Relaxed surfaces of PtMo3N4Ta4C2 (P-6m2)

Miller indices refer to the conventional cell with roughly a = 2.9 Å, c = 21.5 Å. A slab's termination, or an adsorbate's site, needn't be the most stable one. Unless it was free, the lattice is the bulk crystal's, which may come from another functional.

A (0001) slab with Pt beyond the crystal's formula (C2Mo3N4Pt2Ta4), relaxed in PBEsol:
15
Lattice="2.9099 0 0 -1.455 2.5201 0 0 0 36.2995" pbc="T T F"
Pt 0 1.68 7.544
Mo 0 0 9.612
N 0 1.68 10.986
Ta 0 0 12.425
N 0 1.68 13.834
Ta 0 0 15.321
C 0 1.68 16.771
Mo 0 0 18.15
C 0 1.68 19.529
Ta 0 0 20.979
N 0 1.68 22.465
Ta 0 0 23.874
N 0 1.68 25.314
Mo 0 0 26.688
Pt 0 1.68 28.756
